Relaxed structures from a DFT study of an O vacancy near the interface of amorphous HfO2 on amorphous InGaZn4O7

They can include metastable forms and reference structures, such as a clean host or a free molecule. Learned potentials proposed many of the starting structures, and made any amorphous part.

A reaction's end (Ga11H2Hf40In11O156Zn44, charge +2), relaxed in r2SCAN:
264
Lattice="11 0 0 0 11 0 0 0 26.5684" pbc="T T T"
O 3.186 6.527 0.38
O 0.008 6.991 0.652
In 1.621 2.536 0.877
O 6.593 8.83 0.881
O 9.786 9.476 0.912
Zn 0.162 10.84 1.04
Zn 7.431 7.069 1.137
O 2.005 10.016 1.154
Zn 2.926 8.32 1.278
Zn 6.044 1.758 1.407
O 1.558 4.542 1.407
O 6.256 5.535 1.358
In 7.947 10.361 1.609
O 5.355 10.923 1.616
Zn 4.457 5.987 1.885
O 10.952 1.609 1.966
Zn 3.456 0.062 2.107
Zn 10.214 7.84 2.231
O 7.888 1.342 2.292
O 5.376 3.221 2.432
O 2.691 1.804 2.502
O 8.917 4.069 2.682
Zn 6.931 4.294 2.726
O 4.169 7.786 2.725
Zn 5.546 9.068 2.658
Ga 9.352 2.312 2.757
O 8.458 7.24 2.806
Zn 1.504 5.163 3.2
O 3.516 5.401 3.546
O 7.095 9.871 3.591
Zn 1.036 1.82 3.731
In 3.798 3.213 3.725
O 0.145 6.459 3.667
O 10.323 9.136 3.915
O 4.048 10.497 3.964
In 9.051 5.67 4.134
Zn 5.836 0.226 4.348
O 1.762 3.529 4.39
O 10.035 1.827 4.484
O 2.222 8.328 4.53
O 7.098 4.836 4.616
Ga 3.607 6.984 4.599
Zn 8.286 8.7 4.568
Zn 10.208 10.897 4.744
Ga 0.448 7.909 4.783
O 5.083 2.043 4.988
O 1.33 0.265 5.078
Ga 2.791 9.992 5.152
Zn 6.435 3.317 5.524
O 5.111 7.399 5.573
O 8.298 7.144 5.687
Zn 1.078 4.67 5.889
O 10.078 4.92 5.856
Zn 9.615 3.022 6.101
Zn 6.529 6.118 6.081
O 8.924 10.31 6.086
O 2.447 6.073 6.193
O 6.046 10.82 6.335
Ga 1.223 1.319 6.638
O 0.133 7.882 6.582
Zn 4.718 1.276 6.741
O 7.826 2.362 6.704
Zn 5.393 8.951 6.708
Ga 7.729 0.449 6.924
O 0.522 2.978 6.895
O 5.371 4.485 6.863
O 3.332 9.449 6.867
In 9.485 6.532 7.34
O 2.896 1.09 7.374
Zn 10.267 9.526 7.394
Zn 3.716 5.253 7.476
Zn 2.015 7.643 7.549
O 0.074 0.315 7.675
O 7.645 5.483 7.969
O 6.359 8.307 8.31
In 6.585 3.637 8.437
O 5.253 1.992 8.482
Ga 2.693 10.437 8.454
O 7.709 0.235 8.737
Zn 0.664 3.858 8.706
O 10.713 5.541 8.732
O 3.488 6.879 8.814
O 9.421 8.361 8.751
O 1.435 9.105 8.791
O 2.63 4.126 8.859
Zn 3.336 2.333 9.197
Ga 0.242 0.908 9.429
Zn 4.65 8.335 9.412
Zn 5.758 0.521 9.62
In 6.754 6.438 9.591
O 4.209 10.225 9.584
O 2.052 0.759 9.802
O 10.692 2.585 9.802
In 7.726 9.322 9.79
O 5.352 4.877 10.017
In 10.964 8.934 10.327
Zn 8.277 1.326 10.435
O 7.37 3.093 10.413
In 3.29 5.496 10.435
O 10.107 10.874 10.388
Ga 10.296 5.894 10.465
O 6.064 7.983 10.824
O 8.44 6.106 10.87
O 4.078 2.073 11.032
O 0.561 7.09 11.055
O 6.911 10.962 11.095
Zn 5.574 3.335 11.367
O 8.95 8.857 11.501
In 3.325 10.965 11.52
Zn 8.415 4.253 11.636
O 10.412 4.532 11.727
Zn 10.76 2.606 11.762
O 1.576 9.77 11.909
O 2.28 4.572 12.053
O 3.712 6.874 12.08
Zn 2.063 7.93 12.181
O 9.077 1.585 12.31
Zn 9.407 10.612 12.265
Zn 2.736 2.647 12.386
Zn 8.291 7.375 12.531
Ga 5.171 7.937 12.527
O 4.706 9.717 12.576
Zn 6.369 10.769 12.948
O 1.01 1.78 12.954
Zn 0.558 5.427 13.071
O 5.123 3.998 13.162
O 6.535 7.049 13.413
O 3.704 0.914 13.46
O 8.148 4.095 13.56
Zn 3.462 5.103 13.593
Zn 1.027 10.832 13.679
O 6.519 1.604 13.791
O 1.367 7.099 13.779
Ga 8.249 2.26 13.874
O 9.523 6.657 13.87
O 10.18 9.965 13.919
Zn 6.445 5.102 13.953
Zn 10.718 8.106 14.335
O 7.133 9.618 14.337
O 2.92 3.187 14.386
O 10.902 4.243 14.625
Zn 4.055 10.243 14.597
Hf 4.781 2.226 14.676
O 4.492 8.216 14.762
O 2.153 9.703 14.874
Hf 1.092 2.649 14.955
O 9.278 1.53 15.218
Hf 9.23 5.23 15.291
O 3.091 5.739 15.414
Hf 2.56 7.696 15.423
Hf 8.727 10.332 15.425
Hf 6.481 7.865 15.545
O 0.939 0.829 15.627
O 7.212 5.9 15.59
O 4.738 0.689 16.039
O 5.069 3.758 16.044
O 8.132 3.757 16.236
O 0.601 7.944 16.159
O 8.431 8.351 16.155
O 7.519 0.464 16.632
O 10.202 9.997 16.724
O 1.791 3.247 16.78
Hf 1.279 10.226 16.855
O 5.38 6.604 17.045
Hf 3.334 4.588 17.071
O 9.709 5.993 17.081
O 5.852 9.113 17.078
O 2.887 8.758 17.18
Hf 8.687 2.107 17.265
Hf 6.566 4.766 17.366
Hf 10.07 7.983 17.497
Hf 5.793 0.075 17.681
O 1.905 0.613 18.145
O 10.223 3.492 18.101
Hf 4.431 7.937 18.212
O 2.914 6.213 18.266
O 10.098 1.031 18.368
O 7.258 2.947 18.417
Hf 0.902 2.258 18.503
O 4.854 4.325 18.462
O 0.421 9.25 18.629
O 7.631 5.879 18.789
O 8.73 8.68 19.007
O 4.618 9.914 19.007
O 7.415 0.36 19.112
O 2.296 3.778 19.122
Hf 9.539 5.125 19.15
O 5.053 1.531 19.211
O 0.138 6.654 19.157
Hf 9.249 10.64 19.572
O 5.51 7.415 19.928
Hf 4.182 3.274 20.023
Hf 1.792 5.666 19.97
Hf 7.571 7.623 20.309
Hf 7.176 2.072 20.413
Hf 1.068 8.874 20.41
O 0.685 1.984 20.549
O 8.637 3.655 20.516
Hf 4.326 0.062 20.581
O 2.701 7.562 20.573
O 10.947 4.638 20.731
O 8.995 6.429 20.889
O 8.939 1.137 20.996
O 2.373 10.324 20.957
O 10.761 10.345 21.002
O 5.877 3.633 21.085
O 3.4 4.855 21.127
O 3.338 1.762 21.215
O 8.197 9.541 21.402
O 6.08 0.617 21.496
Hf 10.099 2.751 21.544
Hf 4.512 7.543 21.74
O 4.756 9.53 21.874
O 0.043 7.911 21.957
Hf 1.661 0.887 22.061
O 6.627 7.793 22.245
O 1.41 5.877 22.324
Hf 10.206 5.85 22.392
Hf 6.532 10.079 22.747
O 7.511 2.549 22.803
Hf 9.704 10.122 22.769
O 10.806 1.193 23.012
Hf 6.521 4.204 22.984
O 1.742 2.967 23.055
Hf 2.932 4.597 23.052
O 4.692 6.028 23.081
O 10.209 3.951 23.217
O 8.06 5.648 23.213
O 0.962 9.867 23.397
Hf 1.373 7.651 23.51
O 3.309 8.122 23.473
O 8.17 0.063 23.586
O 4.665 3.499 23.66
O 2.768 0.609 23.873
O 9.047 8.44 23.867
H 0.337 10.043 24.2
O 5.681 0.48 24.305
Hf 7.386 7.252 24.268
O 10.833 6.574 24.43
O 6.13 8.88 24.532
Hf 0.454 2.4 24.636
O 2.478 5.877 24.646
Hf 7.602 1.645 24.795
Hf 4.138 1.914 24.848
H 10.279 10.106 24.932
O 7.399 3.831 24.98
Zn 9.269 4.204 25.017
Hf 4.141 7.083 25.084
O 9.487 2.095 25.204
O 5.9 6.215 25.336
O 1.241 8.473 25.441
Hf 2.316 10.31 25.463
O 2.488 2.926 25.593
Hf 10.102 8.213 25.716
O 0.094 4.103 25.774
O 0.946 0.808 25.996
O 8.451 7.089 26.012
O 3.91 8.913 26.026
Hf 5.603 10.22 26.103
O 3.836 0.415 26.227
O 5.639 2.497 26.161
O 7.383 0.253 26.314
Zn 6.142 4.432 26.334
Hf 1.224 5.7 26.37

A reaction's end (Ga11H2Hf40In11O156Zn44, charge +2), relaxed in r2SCAN:
264
Lattice="11 0 0 0 11 0 0 0 26.5684" pbc="T T T"
O 4.447 8.564 0.08
O 0.001 7.117 0.515
O 2.991 6.418 0.617
In 1.442 2.503 0.861
O 6.832 8.94 0.915
O 9.783 9.472 0.929
Zn 7.402 7.067 1.082
O 1.952 9.973 1.162
O 6.206 5.53 1.287
Zn 0.126 10.794 1.252
Zn 5.949 1.747 1.38
Zn 2.956 8.332 1.441
O 1.319 4.46 1.484
O 5.24 10.915 1.562
In 8.005 10.477 1.675
Zn 4.464 5.975 1.975
Zn 3.392 0.061 2.13
O 10.869 1.564 2.095
Zn 10.183 7.86 2.184
O 7.813 1.402 2.394
O 2.627 1.82 2.453
O 5.399 3.219 2.487
Zn 5.6 9.068 2.549
O 8.912 4.103 2.686
Zn 6.932 4.334 2.69
O 8.448 7.213 2.749
Ga 9.296 2.346 2.856
O 4.245 7.776 2.851
Zn 1.491 5.17 3.237
O 3.48 5.398 3.593
O 0.134 6.513 3.623
O 7.061 9.909 3.614
In 3.769 3.194 3.705
Zn 1.012 1.848 3.76
O 10.288 9.191 3.906
O 3.983 10.573 3.983
In 9.039 5.708 4.125
Zn 5.793 0.233 4.356
O 1.76 3.523 4.434
O 2.205 8.356 4.524
O 9.986 1.875 4.572
O 7.082 4.874 4.603
Ga 3.609 7.009 4.631
Zn 8.261 8.762 4.597
Ga 0.421 7.953 4.758
Zn 10.187 10.939 4.777
O 5.055 2.06 5
O 1.289 0.292 5.098
Ga 2.756 10.02 5.17
Zn 6.396 3.354 5.488
O 8.293 7.182 5.673
O 5.076 7.389 5.674
Zn 1.075 4.693 5.915
O 10.075 4.967 5.852
Zn 9.584 3.082 6.146
Zn 6.533 6.136 6.09
O 8.894 10.336 6.101
O 2.425 6.106 6.216
O 6.02 10.846 6.357
Ga 1.199 1.364 6.648
O 0.118 7.927 6.563
Zn 4.694 1.313 6.749
O 7.787 2.41 6.728
Zn 5.384 8.981 6.725
Ga 7.703 0.49 6.926
O 0.5 3.021 6.927
O 5.361 4.501 6.866
O 3.308 9.471 6.876
In 9.484 6.571 7.331
O 2.872 1.118 7.38
Zn 10.258 9.561 7.397
Zn 3.724 5.299 7.477
Zn 2.008 7.679 7.541
O 0.057 0.351 7.683
O 7.642 5.519 7.958
O 6.364 8.342 8.327
In 6.588 3.655 8.417
O 5.239 2.018 8.491
Ga 2.681 10.465 8.457
O 7.708 0.27 8.738
Zn 0.663 3.895 8.73
O 10.703 5.575 8.734
O 9.419 8.385 8.75
O 3.483 6.913 8.826
O 1.424 9.131 8.793
O 2.627 4.158 8.867
Zn 3.33 2.365 9.201
Ga 0.238 0.939 9.434
Zn 4.65 8.361 9.419
Zn 5.756 0.542 9.609
In 6.753 6.462 9.589
O 4.203 10.252 9.583
O 2.046 0.787 9.81
O 10.696 2.614 9.822
In 7.727 9.349 9.787
O 5.348 4.907 10.012
In 10.959 8.953 10.323
Zn 8.271 1.365 10.416
O 7.373 3.132 10.403
In 3.291 5.52 10.435
O 10.105 10.888 10.376
Ga 10.292 5.925 10.468
O 6.063 8.003 10.833
O 8.438 6.133 10.875
O 4.074 2.106 11.035
O 0.562 7.116 11.063
O 6.912 10.988 11.086
Zn 5.576 3.367 11.352
O 8.944 8.875 11.502
In 3.327 10.998 11.514
Zn 8.419 4.282 11.635
O 10.419 4.567 11.735
Zn 10.78 2.642 11.779
O 1.583 9.807 11.917
O 2.285 4.6 12.067
O 3.714 6.892 12.092
Zn 2.076 7.968 12.166
Zn 9.404 10.644 12.234
O 9.086 1.621 12.279
Zn 2.754 2.681 12.403
Zn 8.285 7.394 12.54
Ga 5.175 7.96 12.527
O 4.694 9.739 12.575
Zn 6.362 10.785 12.926
O 1.019 1.83 12.999
Zn 0.574 5.469 13.065
O 5.143 4.022 13.152
O 6.521 7.047 13.422
O 3.709 0.952 13.454
O 8.177 4.127 13.567
Zn 3.5 5.154 13.575
Zn 1.035 10.883 13.681
O 6.534 1.62 13.764
Ga 8.259 2.291 13.836
O 1.373 7.154 13.771
O 9.531 6.69 13.881
O 10.195 10.012 13.879
Zn 6.471 5.099 13.98
Zn 10.726 8.157 14.299
O 7.12 9.607 14.295
O 2.964 3.231 14.411
O 10.94 4.301 14.649
Zn 4.065 10.282 14.601
Hf 4.81 2.239 14.669
O 4.486 8.258 14.766
O 2.153 9.783 14.908
Hf 1.14 2.721 14.985
O 9.28 1.541 15.17
Hf 9.275 5.282 15.332
O 3.111 5.796 15.394
Hf 2.552 7.751 15.414
Hf 8.704 10.36 15.357
Hf 6.467 7.863 15.53
O 7.249 5.921 15.614
O 0.947 0.928 15.704
O 4.752 0.701 16.028
O 5.138 3.789 16.015
O 0.608 7.989 16.143
O 8.431 8.372 16.106
O 8.197 3.792 16.244
O 7.501 0.482 16.552
O 10.198 10.038 16.629
O 1.856 3.332 16.822
Hf 1.269 10.29 16.879
Hf 3.413 4.648 17.039
O 5.345 6.553 17.024
O 9.798 6.045 17.134
O 5.844 9.086 17.063
Hf 8.719 2.08 17.196
O 2.846 8.757 17.22
Hf 6.597 4.734 17.364
Hf 10.038 8.061 17.419
Hf 5.811 0.05 17.675
O 10.248 3.529 18.067
O 1.928 0.637 18.195
Hf 4.421 7.906 18.21
O 10.129 1.049 18.295
O 7.231 2.852 18.324
O 2.946 6.179 18.293
Hf 0.906 2.298 18.483
O 4.879 4.268 18.476
O 0.278 9.392 18.649
O 7.677 5.838 18.782
O 8.725 8.652 18.911
O 7.467 0.232 19.013
O 4.623 9.876 19.001
O 5.088 1.463 19.222
Hf 9.566 5.1 19.183
O 2.293 3.751 19.258
O 0.323 6.831 19.377
Hf 9.363 10.591 19.53
O 5.611 7.398 19.833
Hf 4.193 3.209 20.036
Hf 1.863 5.638 20.049
Hf 7.644 7.624 20.243
Hf 7.175 1.948 20.275
Hf 1.106 8.731 20.329
O 8.601 3.634 20.381
O 0.559 2.029 20.502
O 2.807 7.524 20.549
Hf 4.331 10.937 20.616
O 8.95 1.085 20.839
O 10.905 4.645 20.759
O 9.027 6.43 20.948
O 2.394 10.214 20.986
O 10.91 10.343 21.04
O 5.882 3.377 21.103
O 3.328 1.67 21.166
O 3.538 4.912 21.24
O 8.366 9.496 21.285
O 6.136 0.495 21.44
Hf 9.928 2.719 21.565
Hf 4.688 7.345 21.676
Hf 1.556 0.878 21.848
O 4.744 9.395 21.922
O 6.737 7.946 22.139
O 0.192 8.071 22.082
O 1.388 5.834 22.357
Hf 10.204 5.81 22.463
O 5.77 5.857 22.623
O 7.855 2.505 22.685
Hf 6.611 9.994 22.688
Hf 9.852 9.873 22.75
O 10.775 1.091 22.96
O 1.758 2.923 22.96
Hf 6.518 4.032 22.951
Hf 2.867 4.494 23.12
O 10.328 3.878 23.223
O 8.295 5.413 23.418
O 3.549 7.301 23.364
O 4.601 3.438 23.621
Hf 1.493 7.537 23.574
O 8.288 10.859 23.581
O 8.956 8.159 23.676
O 2.299 0.464 23.807
Hf 7.157 7.034 24.037
O 5.727 0.54 24.24
O 0.146 9.434 24.426
Hf 0.429 2.328 24.55
O 10.954 6.581 24.502
O 6.196 8.878 24.509
Hf 7.696 1.5 24.655
Hf 4.073 1.815 24.842
O 2.445 5.616 24.811
Zn 9.136 4.119 24.912
O 7.175 3.557 24.965
O 9.486 2.053 25.158
O 5.667 6.081 25.216
H 8.438 9.572 25.175
O 2.234 8.356 25.277
O 2.348 2.736 25.53
Hf 3.963 7.077 25.452
Hf 1.932 10.358 25.47
Hf 9.894 8.07 25.605
O 0 4.027 25.773
O 3.761 0.068 25.918
O 8.272 6.967 25.869
H 8.685 9.794 25.85
O 0.695 0.833 26.136
Hf 5.634 10.136 26.091
O 5.104 2.572 26.317
Zn 5.932 4.37 26.274
O 7.27 0.448 26.392
Hf 1.107 5.596 26.416

A reaction's end (Ga11H2Hf40In11O156Zn44, charge +2), relaxed in r2SCAN:
264
Lattice="11 0 0 0 11 0 0 0 26.5684" pbc="T T T"
O 0.085 7.169 0.517
O 2.987 6.446 0.631
In 1.53 2.482 0.846
O 6.751 8.926 0.894
O 9.72 9.451 0.862
Zn 0.119 10.771 1.11
Zn 7.34 7.082 1.153
O 1.926 9.977 1.182
O 6.201 5.52 1.347
Zn 5.925 1.786 1.434
O 1.319 4.445 1.453
Zn 2.984 8.387 1.5
O 5.246 10.948 1.53
In 7.977 10.476 1.6
O 10.896 1.55 2.001
Zn 4.447 5.969 1.985
Zn 3.382 0.054 2.088
Zn 10.2 7.893 2.193
O 7.831 1.421 2.304
O 2.656 1.821 2.463
O 5.418 3.224 2.587
Zn 5.585 9.121 2.575
O 8.934 4.109 2.676
Zn 6.958 4.329 2.724
Ga 9.325 2.345 2.773
O 8.464 7.234 2.757
O 4.272 7.778 2.845
Zn 1.483 5.162 3.208
O 3.463 5.404 3.598
O 0.144 6.514 3.614
O 7.085 9.942 3.589
Zn 1.009 1.831 3.721
In 3.761 3.199 3.752
O 10.312 9.184 3.886
O 4.011 10.549 3.949
In 9.059 5.713 4.124
Zn 5.803 0.244 4.37
O 1.743 3.519 4.413
O 10.006 1.868 4.501
O 2.223 8.353 4.515
O 7.121 4.865 4.632
Ga 3.61 6.997 4.65
Zn 8.267 8.763 4.568
Zn 10.196 10.936 4.742
Ga 0.44 7.951 4.753
O 5.048 2.046 5.032
O 1.312 0.293 5.082
Ga 2.779 10.021 5.151
Zn 6.401 3.343 5.49
O 8.31 7.194 5.665
O 5.091 7.382 5.668
O 10.089 4.965 5.846
Zn 1.084 4.691 5.905
Zn 9.598 3.071 6.102
Zn 6.551 6.134 6.099
O 8.916 10.342 6.082
O 2.439 6.102 6.216
O 6.04 10.834 6.356
Ga 1.214 1.357 6.636
O 0.135 7.927 6.556
O 7.809 2.4 6.708
Zn 5.394 8.973 6.727
Zn 4.712 1.291 6.777
Ga 7.724 0.484 6.922
O 0.508 3.012 6.908
O 5.366 4.494 6.867
O 3.325 9.481 6.863
In 9.493 6.575 7.327
O 2.881 1.12 7.384
Zn 10.268 9.562 7.385
Zn 3.733 5.293 7.489
Zn 2.015 7.675 7.548
O 0.073 0.347 7.676
O 7.647 5.523 7.951
O 6.374 8.338 8.325
In 6.596 3.657 8.42
O 5.252 2.017 8.504
Ga 2.692 10.467 8.455
O 7.72 0.268 8.735
Zn 0.667 3.891 8.714
O 10.715 5.576 8.724
O 9.433 8.389 8.741
O 3.494 6.912 8.824
O 1.44 9.131 8.79
O 2.631 4.16 8.872
Zn 3.336 2.368 9.208
Ga 0.249 0.94 9.428
Zn 4.66 8.363 9.422
Zn 5.768 0.543 9.624
In 6.763 6.464 9.59
O 4.213 10.254 9.583
O 2.056 0.789 9.812
O 10.7 2.615 9.812
In 7.74 9.35 9.784
O 5.357 4.909 10.014
In 10.972 8.96 10.322
Zn 8.286 1.366 10.417
O 7.381 3.132 10.403
In 3.299 5.527 10.444
O 10.115 10.895 10.374
Ga 10.308 5.927 10.46
O 6.077 8.01 10.83
O 8.452 6.134 10.866
O 4.082 2.11 11.041
O 0.577 7.118 11.053
O 6.929 10.991 11.091
Zn 5.584 3.372 11.361
In 3.334 0.001 11.522
O 8.963 8.878 11.494
Zn 8.433 4.282 11.63
O 10.432 4.568 11.725
Zn 10.787 2.642 11.771
O 1.59 9.809 11.915
O 2.298 4.611 12.075
O 3.726 6.908 12.085
Zn 2.083 7.971 12.168
Zn 9.417 10.646 12.238
O 9.094 1.622 12.286
Zn 2.754 2.685 12.4
Zn 8.306 7.398 12.532
Ga 5.187 7.968 12.526
O 4.713 9.749 12.575
Zn 6.376 10.799 12.936
O 1.026 1.835 12.987
Zn 0.578 5.467 13.066
O 5.148 4.03 13.162
O 6.545 7.061 13.412
O 3.722 0.953 13.464
O 8.184 4.13 13.56
Zn 3.492 5.141 13.613
Zn 1.042 10.89 13.689
O 6.54 1.631 13.778
Ga 8.269 2.293 13.846
O 1.387 7.146 13.771
O 9.545 6.689 13.875
O 10.204 10.005 13.882
Zn 6.481 5.117 13.958
Zn 10.739 8.152 14.313
O 7.142 9.618 14.301
O 2.961 3.23 14.399
O 10.939 4.297 14.643
Zn 4.078 10.284 14.603
Hf 4.81 2.251 14.681
O 4.506 8.251 14.76
O 2.169 9.769 14.896
Hf 1.142 2.72 14.989
O 9.294 1.547 15.181
Hf 9.273 5.279 15.321
O 3.101 5.788 15.439
Hf 2.568 7.747 15.409
Hf 8.729 10.359 15.372
Hf 6.494 7.873 15.523
O 7.248 5.921 15.602
O 0.962 0.905 15.661
O 4.766 0.709 16.035
O 5.106 3.794 16.043
O 8.453 8.371 16.115
O 8.19 3.791 16.237
O 0.626 7.974 16.151
O 7.529 0.48 16.574
O 10.226 10.028 16.637
O 1.852 3.324 16.822
Hf 1.291 10.288 16.869
O 5.364 6.57 17.03
Hf 3.388 4.663 17.11
O 9.787 6.04 17.122
O 5.875 9.105 17.054
Hf 8.731 2.092 17.211
O 2.877 8.767 17.206
Hf 6.586 4.734 17.355
Hf 10.068 8.052 17.443
Hf 5.831 0.074 17.68
O 10.253 3.526 18.07
O 1.939 0.66 18.152
Hf 4.457 7.939 18.19
O 10.134 1.044 18.312
O 7.242 2.871 18.333
O 2.968 6.232 18.366
Hf 0.909 2.291 18.508
O 4.88 4.283 18.499
O 0.315 9.381 18.65
O 7.662 5.863 18.766
O 8.734 8.665 18.933
O 7.467 0.263 19.045
O 4.668 9.895 18.998
O 5.094 1.493 19.234
O 2.297 3.789 19.231
Hf 9.568 5.121 19.16
O 0.272 6.803 19.315
Hf 9.345 10.611 19.57
O 5.549 7.406 19.884
Hf 4.176 3.225 20.061
Hf 1.83 5.655 20.076
Hf 7.616 7.619 20.226
Hf 7.188 1.992 20.304
O 8.628 3.646 20.387
Hf 1.047 8.761 20.369
O 0.596 1.987 20.523
Hf 4.342 10.982 20.602
O 10.916 4.662 20.75
O 2.702 7.528 20.741
O 2.396 10.245 20.835
O 8.961 1.123 20.862
O 8.964 6.394 20.92
O 5.885 3.447 21.101
O 10.881 10.338 21.063
O 3.303 1.683 21.165
O 3.503 4.903 21.258
O 8.378 9.517 21.334
O 6.152 0.535 21.459
Hf 9.981 2.742 21.553
Hf 4.645 7.422 21.733
Hf 1.558 0.786 21.901
O 4.775 9.445 21.905
O 10.982 7.915 22.009
O 6.744 7.927 22.138
O 1.38 5.852 22.361
Hf 10.175 5.87 22.431
Hf 6.687 10.001 22.645
O 7.819 2.547 22.692
O 5.614 5.928 22.777
O 1.636 3.008 22.902
Hf 9.921 9.882 22.859
O 10.792 1.106 23.014
Hf 6.498 4.082 22.951
Hf 2.821 4.484 23.121
O 10.258 3.926 23.221
O 8.229 5.494 23.394
O 1.162 9.676 23.384
Hf 1.486 7.622 23.459
O 3.531 7.645 23.514
O 4.581 3.468 23.612
O 8.306 10.899 23.572
O 2.55 0.774 23.78
O 8.905 8.258 23.798
Hf 7.098 7.083 24.082
O 5.717 0.633 24.289
Hf 0.39 2.465 24.531
O 10.925 6.734 24.487
O 6.188 8.934 24.482
Hf 7.72 1.505 24.64
O 2.451 5.691 24.776
Hf 4.108 1.885 24.852
Zn 9.06 4.181 24.9
H 10.374 9.816 24.942
O 7.133 3.594 24.961
O 9.479 2.122 25.194
Hf 1.966 10.483 25.222
O 5.654 6.144 25.336
O 2.312 2.913 25.506
Hf 3.956 7.08 25.467
O 1.844 8.349 25.483
O 10.91 4.154 25.728
Hf 9.77 8.058 25.67
O 3.718 0.134 25.924
O 8.199 6.941 25.926
O 0.768 0.854 26.013
Hf 5.614 10.188 26.052
O 7.321 0.369 26.32
Zn 5.94 4.386 26.322
H 1.309 8.103 26.276
O 5.074 2.633 26.414
Hf 1.119 5.58 26.388
O 4.306 8.67 26.538
